Relaxed structures from a DFT study of an N vacancy near the interface of SiO2 on Si3N4

They can include metastable forms and reference structures, such as a clean host or a free molecule. Learned potentials proposed many of the starting structures, and made any amorphous part.

A periodic cell (H11N80O75Si97, charge +1), relaxed in HSE06:
263
Lattice="11.3 0 0 0 11.3 0 0.0291 0.0511 25.4063" pbc="T T T"
O 6.294 10.148 0.137
Si 6.859 8.629 0.247
Si 3.208 9.72 0.296
O 10.491 10.593 0.344
O 8.998 5.903 0.363
N 1.78 6.468 0.351
N 10.708 7.874 0.449
Si 9.628 2.253 0.707
O 4.99 5.921 0.798
N 4.186 8.366 0.813
N 1.669 9.264 0.874
O 11.081 2.946 0.95
Si 1.153 2.027 1.077
Si 6.122 4.799 1.089
N 3.768 11.141 1.078
N 8.295 3.098 1.305
Si 3.476 3.837 1.341
Si 5.501 10.915 1.28
Si 10 6.616 1.411
N 6.263 1.039 1.629
O 2.55 2.553 1.706
N 5.085 3.517 1.737
N 9.262 0.878 1.85
N 6.618 7.968 1.831
Si 10.617 11.134 1.899
N 11.196 5.512 2.012
Si 1.517 6.137 1.973
Si 7.77 1.599 2.088
N 0.675 0.888 2.232
N 2.712 4.974 2.348
N 7.106 5.285 2.436
Si 5.024 8.422 2.372
Si 1.298 9.196 2.572
Si 5.515 2.159 2.729
Si 8.028 3.896 2.811
N 5.195 10.06 2.797
Si 7.388 6.927 2.949
N 9.142 7.111 2.898
H 10.27 9.055 2.937
N 10.98 9.775 2.866
Si 3.747 11.022 2.875
N 1.469 7.548 3.082
N 7.07 2.548 3.426
Si 10.974 4.621 3.462
H 3.618 6.888 3.464
N 2.377 10.187 3.512
N 4.3 1.266 3.634
N 9.486 3.849 3.748
N 4.394 7.491 3.688
Si 0.706 1.7 3.834
N 0.87 3.43 3.753
Si 2.374 4.243 3.852
H 9.727 1.882 4.099
N 10.463 1.296 4.46
Si 9.648 6.72 4.527
N 6.817 7.382 4.577
N 2.406 5.667 4.741
N 11.154 6.001 4.651
Si 1.337 6.92 4.722
N 1.956 1.145 4.911
N 3.427 3.525 4.996
Si 3.521 1.862 5.1
N 8.432 5.557 5.113
Si 5.236 7.206 5.149
Si 1.889 10.721 5.093
H 7.426 2.456 5.208
Si 9.026 4.026 5.461
N 0.321 10.422 5.677
Si 10.278 0.318 5.782
N 9.254 7.785 5.837
Si 7.778 6.85 5.912
N 8.067 2.71 5.97
Si 3.31 4.986 5.957
N 4.866 5.666 6.019
N 1.854 7.697 6.217
N 3.067 10.143 6.241
N 8.915 10.693 6.277
H 10.832 5.025 6.37
H 5.561 10.671 6.406
N 5.059 8.275 6.549
N 4.178 1.533 6.684
N 10.162 4.325 6.667
Si 3.352 8.523 6.791
Si 9.28 9.09 6.877
Si 4.288 11.129 6.954
N 10.721 0.851 7.332
N 2.29 5.166 7.379
Si 5.796 5.274 7.423
N 7.002 6.559 7.391
Si 0.352 10.643 7.376
Si 7.47 2.492 7.556
N 6.064 3.544 7.652
Si 1.841 6.787 7.735
N 7.688 9.169 7.739
Si 7.977 10.899 7.746
Si 6.324 8.137 7.831
N 6.794 0.869 7.929
N 10.744 9.289 7.94
N 1.636 0.215 8.133
Si 4.676 2.55 8.078
Si 10.247 3.806 8.248
N 0.58 3.166 8.281
N 3.171 7.687 8.326
Si 0.54 1.5 8.402
N 8.933 2.716 8.518
Si 1.957 4.066 8.631
N 4.226 10.838 8.689
N 4.916 5.542 8.847
N 3.261 3.085 8.883
N 0.582 6.942 8.936
Si 5.656 0.378 9.236
N 8.863 11.165 9.201
Si 0.235 8.598 9.261
Si 4.312 7.015 9.427
Si 2.604 10.956 9.403
N 5.63 8.154 9.451
Si 9.439 1.449 9.569
N 10.206 4.877 9.605
H 5.297 4.988 9.603
N 5.096 1.868 9.707
N 1.689 9.527 9.815
N 11.116 1.255 9.97
H 9.438 4.687 10.231
N 1.706 4.836 10.173
Si 0.249 5.738 10.193
Si 3.565 2.292 10.405
N 6.448 10.693 10.356
N 2.446 0.963 10.671
Si 8.03 11.231 10.679
Si 5.916 9.141 10.821
N 10.897 8.684 10.874
N 8.488 1.599 10.986
N 3.876 6.478 11.025
H 8.801 7.008 10.968
Si 0.695 0.837 11.358
Si 2.922 5.022 11.354
Si 1.193 9.194 11.412
N 3.618 3.454 11.723
Si 9.977 7.504 11.679
O 7.161 8.679 11.81
N 11.171 6.27 11.859
N 4.544 9.148 11.89
N 1.042 10.64 12.228
N 8.709 10.796 12.217
Si 3.801 7.632 12.285
N 2.08 8.038 12.375
Si 9.126 1.192 12.495
N 10.845 1.531 12.611
O 2.228 5.443 12.792
Si 1.177 6.665 12.928
Si 8.024 9.482 12.923
O 5.49 4.731 12.967
O 5.744 11.269 12.976
N 9.382 8.246 13.226
Si 4.42 3.518 13.288
Si 4.454 10.263 13.256
O 7.989 1.634 13.602
H 10.152 8.794 13.619
Si 2.095 10.726 13.579
O 5.384 2.312 13.699
N 4.653 7.076 13.748
Si 6.454 1.158 13.89
Si 5.916 5.916 13.96
O 7.425 6.628 13.951
O 1.74 0.927 14.063
Si 0.32 1.744 14.102
O 0.867 3.222 14.444
O 0.762 7.094 14.45
O 3.437 3.669 14.603
Si 8.308 7.809 14.626
N 7.541 9.353 14.578
O 1.56 9.655 14.689
N 4.833 9.605 14.839
O 10.568 1.257 15.23
Si 4.499 7.973 15.211
O 6.463 0.473 15.353
O 6.06 5.148 15.382
Si 1.52 8.206 15.408
Si 2.11 3.345 15.504
Si 6.291 10.171 15.562
O 3.016 7.721 15.761
O 9.177 7.74 15.948
O 5.612 7.44 16.299
O 2.201 1.942 16.374
O 1.623 4.533 16.527
Si 10.313 1.805 16.736
Si 6.274 5.999 16.74
O 10.592 3.372 16.834
O 0.801 8.374 16.828
O 10.531 5.857 16.903
O 8.784 1.565 17.121
O 6.177 9.971 17.174
Si 0.179 4.619 17.309
O 7.802 6.146 17.272
Si 9.298 6.797 17.282
Si 1.659 0.961 17.588
O 1.945 10.643 17.574
O 0.058 1.064 17.703
O 5.476 5.193 17.837
Si 1.214 9.285 18.12
O 4.738 2.813 18.41
Si 8.009 1.806 18.514
O 6.884 0.7 18.629
O 7.313 3.275 18.561
Si 5.88 10.772 18.573
O 4.439 0.184 18.747
O 9.615 7.52 18.691
Si 5.845 3.936 18.779
O 11.089 9.677 18.775
O 2.353 1.604 18.882
O 0.357 4.668 18.892
O 2.113 8.377 19.138
Si 3.928 1.656 19.203
Si 9.972 8.841 19.591
O 9.05 1.523 19.703
O 8.568 9.591 19.788
O 6.062 9.829 19.879
O 5.786 4.619 20.23
O 3.828 6.524 20.203
Si 2.474 7.41 20.417
Si 0.701 4.837 20.458
O 4.046 2.125 20.74
O 1.886 3.777 20.732
O 1.249 6.36 20.684
Si 7.363 9.845 20.855
Si 4.844 5.61 21.103
O 10.59 8.72 21.089
Si 8.961 0.985 21.232
O 10.659 4.49 21.332
Si 3.174 3.23 21.544
O 7.643 11.338 21.469
O 10.221 11.34 21.588
O 2.78 8.366 21.697
O 4.006 4.545 21.994
O 5.776 6.565 21.979
O 7.255 8.719 22.01
O 8.959 2.378 22.053
Si 10.825 9.953 22.154
O 1.107 10.245 22.366
Si 10.035 3.514 22.499
O 2.663 2.439 22.828
Si 6.805 7.408 22.883
O 11.279 2.652 23.042
Si 2.155 9.16 22.953
O 8.076 6.476 23.276
O 10.116 9.481 23.518
Si 1.411 2.925 23.697
O 9.31 4.31 23.708
O 1.456 4.605 23.747
O 1.232 8.124 23.794
O 3.665 6.542 24.019
O 3.201 9.776 24.044
Si 8.319 5.358 24.441
N 6.106 7.785 24.399
Si 2.531 5.498 24.591
H 9.528 1.813 24.746
O 1.519 1.882 24.931
O 6.911 4.762 25.027
Si 4.699 7.162 25.14
Si 9.948 9.276 25.107
O 3.342 4.233 25.199
Si 1.059 7.985 25.39
O 8.432 8.888 25.366

A periodic cell (H11N80O75Si97, net moment 1 μB), relaxed in HSE06:
263
Lattice="11.3 0 0 0 11.3 0 0.0291 0.0511 25.4063" pbc="T T T"
O 6.305 10.151 0.142
Si 6.867 8.63 0.244
Si 3.217 9.735 0.312
O 10.497 10.591 0.328
O 9.032 5.886 0.356
N 1.795 6.48 0.357
N 10.719 7.876 0.44
Si 9.639 2.264 0.701
O 5.004 5.926 0.79
N 4.196 8.374 0.817
N 1.68 9.274 0.886
O 11.085 2.964 0.96
Si 1.155 2.04 1.067
Si 6.138 4.805 1.079
N 3.781 11.151 1.091
N 8.303 3.104 1.296
Si 3.486 3.844 1.332
Si 5.513 10.918 1.286
Si 10.015 6.619 1.412
N 6.273 1.044 1.623
O 2.56 2.556 1.682
N 5.097 3.522 1.723
N 9.27 0.883 1.832
N 6.629 7.971 1.832
Si 10.626 11.137 1.885
N 11.212 5.521 2.017
Si 1.532 6.145 1.98
Si 7.78 1.605 2.079
N 0.683 0.893 2.218
N 2.724 4.974 2.346
N 7.118 5.292 2.429
Si 5.036 8.426 2.38
Si 1.31 9.204 2.582
Si 5.524 2.166 2.722
Si 8.039 3.903 2.805
N 5.209 10.066 2.803
N 9.152 7.113 2.899
H 10.278 9.064 2.943
N 10.988 9.783 2.858
Si 3.761 11.03 2.886
Si 7.397 6.931 2.957
N 1.482 7.555 3.089
N 7.079 2.555 3.413
Si 10.984 4.628 3.467
H 3.619 6.913 3.488
N 2.389 10.194 3.518
N 4.311 1.276 3.632
N 0.88 3.432 3.748
N 9.492 3.86 3.743
N 4.408 7.503 3.7
Si 0.714 1.7 3.832
Si 2.385 4.245 3.853
H 9.734 1.88 4.109
N 10.471 1.286 4.452
Si 9.654 6.726 4.538
N 6.827 7.391 4.584
N 2.416 5.671 4.737
N 11.163 6.009 4.652
Si 1.349 6.926 4.733
N 1.966 1.148 4.905
N 3.439 3.531 4.996
Si 3.531 1.867 5.105
N 8.434 5.566 5.118
Si 1.902 10.724 5.105
H 7.41 2.471 5.2
Si 5.248 7.22 5.17
Si 9.024 4.029 5.457
N 0.335 10.414 5.678
Si 10.291 0.308 5.781
N 9.263 7.788 5.85
Si 7.784 6.861 5.928
N 8.055 2.719 5.959
Si 3.318 4.994 5.961
N 4.874 5.677 6.027
N 1.874 7.701 6.22
N 3.081 10.15 6.246
N 8.924 10.685 6.273
H 10.843 5.013 6.357
H 5.562 10.67 6.436
N 10.174 4.309 6.646
N 5.073 8.283 6.572
N 4.188 1.535 6.68
Si 3.365 8.532 6.806
Si 9.296 9.089 6.9
Si 4.291 11.136 6.981
N 10.735 0.846 7.322
N 2.301 5.174 7.376
Si 5.796 5.287 7.442
N 7.007 6.569 7.408
Si 0.359 10.636 7.385
Si 7.466 2.498 7.551
N 6.062 3.556 7.651
Si 1.853 6.794 7.747
N 7.693 9.173 7.745
Si 7.979 10.904 7.739
N 6.794 0.874 7.927
Si 6.332 8.147 7.877
N 10.761 9.281 7.95
N 1.637 0.203 8.149
Si 4.677 2.555 8.079
Si 10.257 3.798 8.233
N 0.59 3.16 8.255
N 3.181 7.704 8.336
Si 0.542 1.496 8.407
N 8.933 2.717 8.49
Si 1.959 4.066 8.624
N 4.225 10.851 8.712
N 3.256 3.077 8.864
N 4.924 5.569 8.868
N 0.598 6.942 8.932
N 8.87 11.159 9.182
Si 5.664 0.395 9.255
Si 0.244 8.592 9.295
Si 2.595 10.962 9.444
Si 4.313 7.042 9.462
N 5.635 8.185 9.51
Si 9.416 1.458 9.559
N 10.22 4.868 9.573
H 5.297 5.009 9.624
N 5.094 1.883 9.698
N 1.689 9.542 9.875
N 11.092 1.272 9.958
N 1.716 4.825 10.161
H 9.409 4.768 10.164
Si 0.253 5.734 10.193
Si 3.558 2.296 10.399
N 6.437 10.735 10.411
N 2.412 0.985 10.678
Si 8.072 11.196 10.683
N 10.897 8.653 10.876
Si 5.844 9.199 10.905
N 8.45 1.598 10.952
N 3.85 6.505 11.038
H 8.769 7.045 11.054
Si 0.647 0.874 11.368
Si 2.934 5.016 11.351
Si 1.148 9.206 11.466
N 3.68 3.47 11.685
N 11.164 6.233 11.825
Si 9.966 7.52 11.762
N 4.414 9.207 11.918
O 6.998 8.897 12.039
N 8.798 10.782 12.205
Si 3.74 7.647 12.322
N 0.861 10.678 12.253
N 2.009 8.016 12.435
Si 9.118 1.22 12.458
N 10.804 1.667 12.568
O 2.234 5.4 12.776
Si 1.139 6.583 12.934
O 5.648 4.648 12.958
Si 7.508 10.095 13.076
Si 4.596 3.401 13.19
O 5.452 2.025 13.277
N 9.617 8.128 13.316
Si 4.483 10.309 13.34
O 8.07 1.674 13.631
H 10.268 8.849 13.605
N 4.645 7.017 13.727
O 3.033 10.935 13.712
Si 6.575 0.94 13.76
Si 1.454 10.671 13.845
Si 5.996 5.922 13.9
O 7.42 6.753 13.864
Si 0.096 1.928 14.127
O 1.277 3.016 14.145
O 0.809 6.78 14.52
Si 8.4 7.921 14.493
O 3.702 3.548 14.589
O 0.73 0.536 14.652
O 1.068 9.354 14.673
N 7.62 9.457 14.681
N 4.909 9.532 14.842
O 10.287 2.327 15.214
Si 4.51 7.923 15.19
O 6.336 0.49 15.321
O 6.185 5.166 15.327
Si 2.306 3.197 15.392
Si 1.419 7.983 15.439
Si 6.303 10.176 15.611
O 2.993 7.775 15.69
O 9.119 7.696 15.925
O 2.43 1.778 16.214
O 5.563 7.39 16.33
O 1.558 4.281 16.42
Si 6.301 5.976 16.712
Si 10.261 2.012 16.797
O 10.493 5.726 16.832
O 0.834 8.124 16.93
O 8.76 1.578 17.133
O 0.072 0.935 17.238
Si 9.296 6.745 17.218
O 6.159 9.978 17.218
O 7.795 6.105 17.331
Si 1.676 0.84 17.354
Si 0.254 4.631 17.389
O 1.943 10.517 17.459
O 10.642 3.33 17.618
O 5.449 5.125 17.747
Si 1.219 9.193 18.102
O 4.667 2.79 18.381
Si 7.978 1.792 18.521
O 7.268 3.247 18.573
O 9.658 7.474 18.638
Si 5.839 10.773 18.598
O 4.383 0.156 18.74
O 6.843 0.701 18.669
O 2.252 1.53 18.707
Si 5.794 3.904 18.73
O 11.095 9.65 18.73
O 0.67 5.11 18.864
Si 3.813 1.626 19.119
O 2.115 8.389 19.21
Si 9.971 8.804 19.534
O 9.049 1.485 19.682
O 8.555 9.54 19.758
O 6.038 9.84 19.911
O 5.751 4.612 20.174
O 3.851 6.554 20.225
Si 0.758 4.962 20.471
Si 2.519 7.456 20.491
O 3.902 2.077 20.666
O 1.849 3.796 20.714
Si 7.37 9.829 20.838
O 1.325 6.425 20.925
O 10.587 8.719 21.048
Si 4.851 5.593 21.087
Si 8.977 0.977 21.215
O 10.665 4.532 21.244
Si 3.135 3.223 21.505
O 7.674 11.312 21.469
O 10.24 11.341 21.582
O 2.883 8.438 21.737
O 8.979 2.394 22.004
O 4.005 4.515 21.956
O 5.804 6.507 21.993
O 7.251 8.704 21.998
Si 10.831 9.937 22.123
Si 10.046 3.551 22.425
O 1.11 10.239 22.35
O 2.657 2.458 22.819
Si 6.809 7.401 22.877
O 11.287 2.697 22.986
Si 2.182 9.199 22.968
O 8.098 6.504 23.288
O 10.129 9.464 23.496
O 9.319 4.333 23.648
Si 1.404 2.95 23.679
O 1.453 4.626 23.752
O 1.269 8.148 23.804
O 3.672 6.55 24.016
O 3.208 9.831 24.067
Si 8.343 5.365 24.427
N 6.108 7.792 24.393
Si 2.536 5.511 24.59
H 9.554 1.839 24.732
O 1.49 1.902 24.913
O 6.933 4.772 25.018
Si 4.705 7.171 25.139
Si 9.957 9.272 25.087
O 3.35 4.245 25.192
Si 1.074 7.997 25.395
O 8.44 8.886 25.355

A periodic cell (H11N80O75Si97, charge -1), relaxed in HSE06:
263
Lattice="11.3 0 0 0 11.3 0 0.0291 0.0511 25.4063" pbc="T T T"
O 6.312 10.146 0.14
Si 6.874 8.625 0.244
Si 3.224 9.73 0.31
O 10.503 10.589 0.326
O 9.039 5.887 0.356
N 1.8 6.475 0.357
N 10.725 7.873 0.441
Si 9.646 2.263 0.7
O 5.013 5.922 0.789
N 4.203 8.37 0.817
N 1.687 9.271 0.884
O 11.094 2.962 0.952
Si 1.164 2.038 1.064
Si 6.147 4.803 1.082
N 3.789 11.147 1.088
N 8.313 3.106 1.298
Si 3.494 3.842 1.333
Si 5.52 10.915 1.285
Si 10.02 6.618 1.417
N 6.282 1.042 1.619
O 2.569 2.553 1.679
N 5.105 3.519 1.722
N 9.277 0.881 1.825
N 6.636 7.967 1.832
Si 10.634 11.137 1.884
N 11.217 5.52 2.018
Si 1.538 6.143 1.982
Si 7.788 1.606 2.079
N 0.69 0.892 2.213
N 2.729 4.971 2.343
N 7.125 5.291 2.43
Si 5.044 8.423 2.383
Si 1.319 9.203 2.583
Si 5.532 2.163 2.722
Si 8.048 3.903 2.809
N 5.218 10.064 2.8
N 9.158 7.115 2.901
H 10.286 9.065 2.948
N 10.996 9.781 2.854
Si 3.769 11.03 2.887
Si 7.403 6.931 2.965
N 1.49 7.554 3.086
N 7.087 2.554 3.411
Si 10.99 4.633 3.475
H 3.624 6.916 3.496
N 2.398 10.194 3.515
N 4.321 1.275 3.629
N 0.885 3.433 3.745
N 9.497 3.865 3.749
N 4.417 7.503 3.703
Si 0.721 1.7 3.832
Si 2.391 4.245 3.854
H 9.747 1.899 4.122
N 10.477 1.283 4.443
Si 9.66 6.732 4.545
N 6.832 7.396 4.584
N 2.425 5.672 4.732
N 11.17 6.015 4.651
Si 1.359 6.929 4.737
N 1.978 1.15 4.897
N 3.449 3.533 4.99
Si 3.542 1.869 5.109
N 8.437 5.575 5.118
Si 1.912 10.726 5.109
H 7.408 2.48 5.21
Si 5.254 7.225 5.18
Si 9.025 4.039 5.467
N 0.344 10.418 5.672
Si 10.299 0.311 5.781
N 9.269 7.795 5.849
Si 7.788 6.871 5.936
N 8.054 2.731 5.963
Si 3.326 4.998 5.963
N 4.881 5.68 6.031
N 1.885 7.706 6.214
N 3.092 10.157 6.243
N 8.929 10.692 6.264
H 10.846 5.023 6.367
H 5.564 10.674 6.445
N 10.178 4.317 6.648
N 5.082 8.29 6.572
N 4.197 1.541 6.678
Si 3.374 8.539 6.81
Si 9.302 9.101 6.902
Si 4.296 11.144 6.994
N 10.752 0.856 7.309
N 2.307 5.178 7.368
N 7.009 6.576 7.412
Si 0.369 10.644 7.386
Si 5.796 5.296 7.459
Si 7.469 2.505 7.562
N 6.066 3.566 7.659
Si 1.863 6.8 7.748
N 7.698 9.179 7.733
Si 7.982 10.914 7.738
N 6.796 0.884 7.926
Si 6.337 8.157 7.899
N 10.771 9.286 7.94
Si 4.684 2.558 8.09
N 1.644 0.208 8.152
N 0.599 3.165 8.248
Si 10.266 3.799 8.237
N 3.188 7.713 8.333
Si 0.547 1.502 8.414
N 8.941 2.72 8.487
Si 1.968 4.072 8.624
N 4.226 10.863 8.718
N 3.26 3.078 8.859
N 4.92 5.587 8.88
N 0.599 6.948 8.915
N 8.888 11.157 9.161
Si 5.673 0.396 9.273
Si 0.248 8.597 9.293
Si 4.318 7.068 9.481
N 5.641 8.201 9.52
Si 2.596 10.972 9.461
Si 9.41 1.458 9.565
N 10.227 4.877 9.566
H 5.286 5.023 9.638
N 5.096 1.887 9.701
N 1.686 9.548 9.876
N 11.089 1.284 9.955
N 1.73 4.844 10.147
H 9.437 4.75 10.181
Si 0.263 5.742 10.185
Si 3.559 2.307 10.41
N 6.46 10.726 10.396
N 2.403 1 10.682
Si 8.099 11.166 10.678
N 8.435 1.581 10.937
N 10.894 8.647 10.864
H 8.772 7.033 11.041
Si 5.841 9.215 10.95
N 3.835 6.552 11.05
Si 2.946 5.045 11.349
Si 0.62 0.888 11.383
Si 1.136 9.217 11.469
N 3.685 3.499 11.669
N 11.172 6.23 11.81
Si 9.965 7.511 11.754
N 4.41 9.268 11.929
O 7.027 8.889 12.038
N 0.834 10.689 12.247
N 8.863 10.748 12.168
Si 3.739 7.725 12.333
N 1.986 8.035 12.448
Si 9.077 1.2 12.462
N 10.772 1.684 12.563
O 2.228 5.399 12.768
O 5.601 4.734 12.938
Si 1.141 6.583 12.929
Si 7.55 10.113 13.078
O 5.528 2.141 13.247
Si 4.611 3.439 13.18
N 9.64 8.075 13.319
Si 4.457 10.509 13.395
O 8.01 1.603 13.6
Si 6.433 0.821 13.67
N 4.61 7.07 13.742
H 10.329 8.743 13.65
Si 5.954 5.98 13.904
O 7.398 6.77 13.884
Si 1.321 10.614 13.877
O 2.896 10.71 13.884
Si 0.056 1.927 14.124
O 1.269 2.982 14.125
O 0.814 6.737 14.523
Si 8.415 7.917 14.489
O 3.686 3.558 14.576
O 0.633 0.518 14.665
O 0.782 9.31 14.665
N 7.696 9.456 14.691
N 4.973 9.576 14.84
O 10.281 2.371 15.234
Si 4.484 8.015 15.182
O 6.37 0.494 15.307
O 6.124 5.21 15.329
Si 2.296 3.181 15.366
Si 1.347 7.994 15.414
O 2.936 7.944 15.618
Si 6.366 10.192 15.592
O 9.151 7.661 15.916
O 2.421 1.758 16.19
O 1.528 4.249 16.41
O 5.46 7.411 16.371
Si 6.237 6.015 16.713
Si 10.259 1.999 16.803
O 10.444 5.676 16.861
O 0.825 8.077 16.942
O 8.764 1.549 17.147
O 0.07 0.918 17.238
Si 9.265 6.728 17.217
O 6.247 9.987 17.22
Si 1.675 0.818 17.326
O 7.739 6.149 17.332
Si 0.236 4.6 17.389
O 1.932 10.491 17.441
O 10.642 3.295 17.664
O 5.425 5.127 17.757
Si 1.217 9.166 18.087
O 4.677 2.779 18.381
Si 7.981 1.793 18.523
O 7.279 3.254 18.557
O 9.64 7.456 18.644
Si 5.866 10.768 18.578
O 4.397 0.135 18.711
O 6.837 0.72 18.722
O 2.264 1.503 18.682
Si 5.8 3.901 18.715
O 11.099 9.626 18.732
O 0.679 5.099 18.857
Si 3.823 1.601 19.093
O 2.119 8.375 19.209
Si 9.968 8.786 19.527
O 9.05 1.499 19.696
O 8.563 9.54 19.763
O 6.043 9.838 19.907
O 5.766 4.598 20.171
O 3.86 6.542 20.227
Si 0.762 4.948 20.459
Si 2.524 7.442 20.484
O 3.894 2.047 20.649
O 1.847 3.776 20.71
Si 7.37 9.825 20.833
O 1.334 6.407 20.924
O 10.583 8.705 21.049
Si 4.86 5.575 21.079
Si 8.979 0.97 21.218
O 10.669 4.521 21.243
Si 3.139 3.2 21.486
O 7.681 11.301 21.481
O 10.246 11.335 21.583
O 2.886 8.422 21.736
O 4.01 4.492 21.941
O 8.985 2.381 22.024
O 5.807 6.486 21.999
O 7.247 8.694 21.992
Si 10.832 9.926 22.115
O 1.113 10.226 22.346
Si 10.053 3.543 22.425
O 2.665 2.447 22.812
Si 6.811 7.392 22.872
O 11.295 2.693 22.991
Si 2.186 9.187 22.963
O 8.104 6.501 23.287
O 10.135 9.458 23.496
O 9.329 4.333 23.648
Si 1.416 2.944 23.674
O 1.465 4.62 23.751
O 1.274 8.139 23.805
O 3.679 6.546 24.017
O 3.211 9.822 24.064
Si 8.352 5.363 24.427
N 6.115 7.787 24.392
Si 2.543 5.507 24.591
H 9.556 1.841 24.731
O 1.504 1.9 24.91
O 6.943 4.77 25.019
Si 4.713 7.167 25.14
Si 9.965 9.269 25.086
O 3.36 4.242 25.192
Si 1.08 7.993 25.396
O 8.447 8.884 25.355
